Relaxed structures: amorphous C69Si31 at 2.506 g/cm³

A learned potential made each cell by melting and quenching, and DFT then relaxed it at 0 K.

A cell of the glass, at a fixed density (C69Si31), relaxed in r2SCAN+rVV10:
100
Lattice="10.4037 0 0 0 10.4037 0 0 0 10.4037" pbc="T T T"
C 5.227 0.024 0.091
C 8.072 3.4 0.178
C 9.371 2.941 0.508
C 0.349 0.82 0.596
C 8.012 7.869 0.648
C 2.692 1.982 0.722
C 0.054 9.844 0.746
C 2.294 3.487 0.831
C 6.257 4.956 0.833
C 7.028 8.949 0.882
C 7.429 4.228 1.114
C 3.576 8.345 1.138
C 5.26 0.758 1.29
C 1.521 1.261 1.376
C 10.117 3.683 1.564
Si 3.795 4.264 1.59
C 4.144 1.662 1.702
C 1.117 3.983 1.703
C 8.606 7.197 1.664
Si 0.028 7.149 1.757
C 0.353 8.988 1.862
C 4.814 2.907 2.217
C 6.999 9.654 2.165
C 6.345 0.544 2.255
C 3.947 8.576 2.292
C 7.93 4.22 2.455
C 1.539 5.087 2.538
C 2.887 5.389 2.621
Si 5.899 5.742 2.617
C 1.675 0.961 2.727
C 9.309 4.208 2.666
C 5.987 2.866 2.965
C 6.661 1.609 3.236
C 0.565 6.003 3.24
Si 7.589 7.148 3.208
Si 0.904 9.875 3.317
C 6.738 4.156 3.394
C 7.477 8.977 3.369
Si 3.37 0.988 3.495
C 9.948 4.965 3.862
Si 3.959 5.996 3.933
Si 4 9.095 4.041
C 7.718 1.631 4.275
C 8.075 9.506 4.48
C 8.499 0.473 4.662
Si 1.378 7.119 4.697
Si 8.452 5.668 4.812
C 7.23 4.141 4.871
C 3.288 7.523 4.892
C 3.845 1.917 5.096
C 7.99 2.809 5.089
C 4.173 4.757 5.231
C 9.653 0.539 5.498
Si 0.649 4.402 5.486
Si 2.934 3.481 5.622
Si 0.504 9.457 5.594
Si 5.371 10.09 5.826
C 4.9 1.502 5.945
C 8.989 2.745 6.095
Si 5.743 4.636 6.128
Si 8.727 8.649 6.121
C 0.883 6.197 6.208
C 9.939 1.648 6.28
C 3.579 7.421 6.435
Si 9.433 6.448 6.797
Si 3.479 9.197 6.999
C 5.637 2.071 7.125
Si 5.352 6.852 7.117
C 1.629 9.709 7.222
C 0.617 1.671 7.298
Si 9.44 4.126 7.269
C 6.742 10.29 7.293
Si 2.293 6.425 7.415
C 8.065 9.715 7.539
C 1.563 0.743 7.727
C 5.449 3.454 7.693
C 6.612 1.268 7.757
Si 3.528 3.39 7.841
C 1.155 8.831 8.382
C 2.968 5.029 8.469
Si 6.052 8.799 8.467
C 8.905 10.267 8.555
Si 0.317 2.86 8.687
C 4.173 9.279 8.702
C 7.552 1.81 8.756
C 1.761 7.582 8.859
C 6.142 3.783 9.033
C 8.705 1.105 9.183
Si 2.914 1.424 9.162
Si 4.451 5.939 9.153
Si 8.775 7.229 9.32
C 7.268 3.034 9.419
Si 10.087 9.18 9.393
C 4.198 0.098 9.483
Si 1.704 4.441 9.69
Si 3.444 7.909 9.792
C 5.675 4.818 9.933
Si 0.594 6.478 9.996
C 9.871 1.76 10.074
C 6.235 9.414 10.247

A cell of the glass, at a fixed density (C69Si31), relaxed in r2SCAN+rVV10:
100
Lattice="10.4037 0 0 0 10.4037 0 0 0 10.4037" pbc="T T T"
Si 5.975 2.536 0.032
Si 4.12 8.267 0.069
C 2.951 5.415 0.317
C 10.118 2.378 0.402
C 2.055 4.346 0.408
C 10.308 8.733 0.524
C 7.375 9.578 0.527
C 8.958 5.566 0.608
Si 5.538 9.968 0.643
Si 5.447 5.887 0.727
C 7.654 2.539 0.804
C 1.336 8.509 0.8
C 6.834 7.018 1.238
C 3.539 2.043 1.35
C 4.774 2.659 1.432
C 3.715 5.648 1.62
C 9.583 5.872 1.649
C 9.553 9.21 1.658
C 8.245 9.688 1.67
C 10.273 2.718 1.759
C 2.064 3.991 1.847
C 7.791 2.987 2.148
C 1.657 8.085 2.123
Si 3.48 7.519 2.229
C 1.142 3.008 2.545
C 3.171 4.582 2.497
C 7.222 7.119 2.539
C 9.148 3.104 2.577
C 5.261 3.305 2.662
Si 9.038 6.988 2.934
Si 4.944 9.999 2.91
Si 2.617 1.813 2.995
C 6.616 3.358 3.003
C 10.029 9.148 3.039
C 7.931 10.097 3.091
C 0.688 8.176 3.247
C 6.688 0.095 3.582
C 4.092 3.966 3.585
C 4.606 8.242 3.618
C 3.014 0.167 3.651
C 9.664 3.775 3.747
C 0.628 3.668 3.803
C 9.148 9.818 3.932
Si 6.044 7.13 4.005
C 3.455 2.789 4.504
C 9.026 6.673 4.793
C 2.599 9.941 4.774
Si 6.774 3.773 4.863
Si 4.996 5.215 4.858
C 1.372 4.095 4.962
Si 8.807 4.804 5.02
Si 0.373 7.417 4.981
Si 4.032 8.904 5.299
Si 6.683 0.417 5.377
C 2.443 3.358 5.541
Si 7.642 7.713 5.739
Si 4.594 1.803 5.823
Si 1.526 5.652 5.79
Si 9.466 9.963 5.884
C 6.49 2.267 6.006
C 5.006 10.353 6.024
C 0.241 8.575 6.372
C 7.703 9.619 6.371
Si 1.581 9.903 6.368
C 0.268 0.704 6.779
C 3.573 7.878 6.774
Si 9.371 3.682 6.916
C 2.617 3.209 6.975
Si 4.291 6.132 7.024
C 3.527 2.191 7.281
C 2.749 8.711 7.522
C 5.463 10.319 7.457
Si 7.414 2.813 7.651
C 1.621 5.446 7.658
C 6.825 9.613 7.694
Si 6.909 7.637 8.033
Si 10.22 1.77 8.11
C 2.108 4.091 8.121
C 3.052 5.371 8.208
Si 0.301 7.993 8.234
C 0.53 6.196 8.266
C 5.621 6.298 8.38
C 4.916 0.661 8.482
C 3.716 1.499 8.458
Si 9.506 5.23 8.493
C 1.991 8.587 8.754
C 8.511 1.657 8.965
Si 6.601 4.716 9.243
Si 7.442 0.148 9.262
C 3.454 5.835 9.508
C 1.756 3.551 9.583
C 4.677 6.641 9.58
C 5.734 0.848 9.687
C 0.816 2.288 9.727
C 9.649 8.355 9.747
C 8.315 5.335 9.809
Si 2.7 1.859 10.002
Si 7.854 7.846 10.144
C 2.316 8.589 10.09
C 8.751 2.237 10.361

A cell of the glass, at a fixed density (C69Si31), relaxed in r2SCAN+rVV10:
100
Lattice="10.4037 0 0 0 10.4037 0 0 0 10.4037" pbc="T T T"
C 5.017 5.551 0.012
C 3.175 2.766 0.115
C 1.383 9.318 0.399
C 2.794 9.311 0.395
C 1.281 4.509 0.465
C 9.867 7.807 0.481
C 0.861 0.334 0.609
C 2.417 3.831 0.821
C 6.254 8.413 0.848
Si 6.493 2.853 0.987
C 7.644 8.185 1.082
Si 7.988 1.19 1.258
Si 4.396 2.026 1.361
C 9.539 2.413 1.422
Si 9.254 4.344 1.371
C 0.489 5.292 1.401
Si 5.302 5.436 1.778
Si 3.601 10.297 1.752
C 9.763 7.796 1.922
C 1.082 0.884 2.017
C 5.488 8.226 2.132
C 6.633 4.155 2.333
Si 3.273 4.398 2.333
C 8.432 8.163 2.275
C 10.365 1.77 2.539
C 7.9 4.917 2.461
C 1.026 6.097 2.471
C 2.229 0.629 2.747
C 5.703 6.92 2.827
C 4.805 9.312 2.762
C 0.229 7.23 2.894
C 4.061 2.842 3.111
C 2.318 5.79 3.061
Si 7.462 6.378 3.445
Si 7.757 0.93 3.507
C 9.608 1.063 3.747
C 8.071 8.118 3.704
Si 5.697 3.431 3.82
C 5.166 9.827 4.024
Si 2.74 1.873 4.083
C 2.999 6.452 4.073
Si 0.603 2.66 4.158
C 0.097 7.686 4.262
Si 6.948 9.449 4.411
Si 4.843 6.407 4.454
C 9.211 8.218 4.638
C 6.553 1.984 4.732
C 10.371 0.966 4.897
C 5.585 4.783 5.048
C 2.509 7.409 5
Si 5.002 0.928 5.075
C 1.133 7.725 5.219
Si 7.407 5.163 5.443
C 7.495 2.23 5.824
C 8.989 8.95 5.814
C 3.484 1.71 5.914
C 4.867 7.611 5.894
C 3.524 7.974 5.904
C 8.196 3.5 6.008
Si 10.175 3.769 5.975
C 0.163 0.376 6.163
C 7.587 9.425 6.181
C 4.927 4.54 6.366
C 10.196 9.4 6.449
C 0.81 8.293 6.605
Si 3.434 3.58 6.719
C 7.342 6.231 6.979
Si 6.458 7.938 6.959
Si 2.529 8.872 7.115
Si 7.525 0.749 7.188
Si 1.25 5.275 7.156
Si 0.088 1.799 7.395
Si 3.155 0.614 7.546
C 0.493 7.118 7.693
Si 5.96 5.067 7.754
Si 8.378 3.308 7.914
Si 8.948 6.483 8.052
C 5.892 1.036 8.173
C 8.861 1.493 8.294
C 4.784 0.054 8.42
C 5.688 2.349 8.581
C 6.702 3.48 8.578
C 2.584 8.097 8.732
C 6.788 8.223 8.835
C 9.201 4.75 8.889
C 0.746 2.394 9.002
Si 4.069 3.269 8.971
C 1.246 7.696 8.996
Si 0.607 4.221 9.132
C 8.081 7.758 9.109
C 4.767 5.09 9.26
C 4.729 9.378 9.293
Si 2.091 1.438 9.672
C 3.396 8.772 9.659
C 5.929 8.72 9.871
C 7.189 3.771 9.956
Si 9.864 1.477 10.103
C 8.381 4.427 10.121
C 0.679 8.204 10.197
C 8.556 7.938 10.402

A cell of the glass, at a fixed density (C69Si31), relaxed in r2SCAN+rVV10:
100
Lattice="10.4037 0 0 0 10.4037 0 0 0 10.4037" pbc="T T T"
C 8.326 6.916 0.019
C 4.12 3.335 0.181
C 6.412 4.529 0.153
Si 7.162 2.792 0.287
C 0.524 4.203 0.303
Si 1.721 0.187 0.469
C 3.382 7.54 0.804
C 8.876 3.042 0.893
C 2.613 6.292 0.864
C 0.221 8.472 1
Si 5.87 9.565 1.046
C 1.469 9.048 1.296
C 4.195 2.523 1.373
C 8.675 6.893 1.436
Si 5.799 1.518 1.69
C 0.872 4.221 1.684
Si 5.148 7.312 1.651
Si 6.427 5.39 1.797
Si 2.771 1.486 1.896
C 9.814 7.717 1.941
C 2.717 8.439 1.877
C 9.268 2.978 2.242
Si 2.334 5.168 2.299
C 7.88 6.3 2.416
Si 3.901 9.868 2.4
C 0.048 3.608 2.639
Si 4.073 3.749 2.77
C 5.75 4.384 3.163
C 9.824 7.971 3.296
C 4.78 7.242 3.544
Si 2.904 7.59 3.561
C 2.209 1.362 3.728
Si 8.365 2.356 3.74
Si 6.197 2.628 3.734
Si 8.189 7.375 3.948
C 2.782 10.377 3.858
C 2.244 5.952 4.033
C 8.883 0.572 4.119
C 7.169 9 4.075
Si 5.376 8.865 4.154
C 10.211 0.374 4.29
C 2.151 9.066 4.381
C 0.892 1.485 4.483
Si 0.295 3.406 4.511
Si 5.416 5.651 4.492
Si 0.316 8.983 4.552
C 7.786 10.139 4.577
Si 3.425 2.679 4.756
Si 0.783 5.649 5.089
C 9.045 3.2 5.246
C 3.046 9.918 5.244
Si 3.39 5.108 5.377
C 4.384 9.495 5.582
C 1.288 1.149 5.878
Si 5.46 2.041 5.856
C 8.159 6.99 5.866
C 2.319 0.31 6.191
Si 10.028 7.332 6.172
Si 7.141 0.264 6.298
Si 7.046 5.464 6.251
C 8.699 2.498 6.414
C 4.674 9.461 6.903
C 9.479 1.453 7.029
C 1.084 6.258 6.961
C 0.571 1.617 7.086
C 3.574 6.045 7.05
Si 7.113 3.166 7.22
C 8.791 0.266 7.274
Si 7.11 7.827 7.326
C 6.094 9.432 7.335
C 1.106 2.986 7.54
C 2.536 0.084 7.56
C 2.441 6.601 7.611
Si 0.57 4.748 7.919
C 6.232 6.241 7.893
C 3.607 9.677 7.906
C 4.781 5.736 7.956
C 9.221 9.615 8.137
C 1.495 0.987 8.238
C 1.987 2.429 8.413
C 8.522 8.409 8.39
Si 8.919 4.193 8.632
C 6.066 10.166 8.695
C 6.597 0.984 8.79
C 4.42 4.759 8.843
C 6.927 2.234 8.938
C 2.524 7.038 9.056
C 3.955 9.13 9.23
C 10.228 9.776 9.218
Si 2.917 3.718 9.295
C 0.815 0.328 9.364
Si 7.328 5.681 9.404
C 1.392 4.822 9.645
C 8.9 7.953 9.7
C 5.155 9.652 9.716
C 3.282 7.985 9.758
C 5.048 4.222 10.047
C 2.074 6.055 10.025
C 9.944 8.791 10.203
C 9.683 3.655 10.326
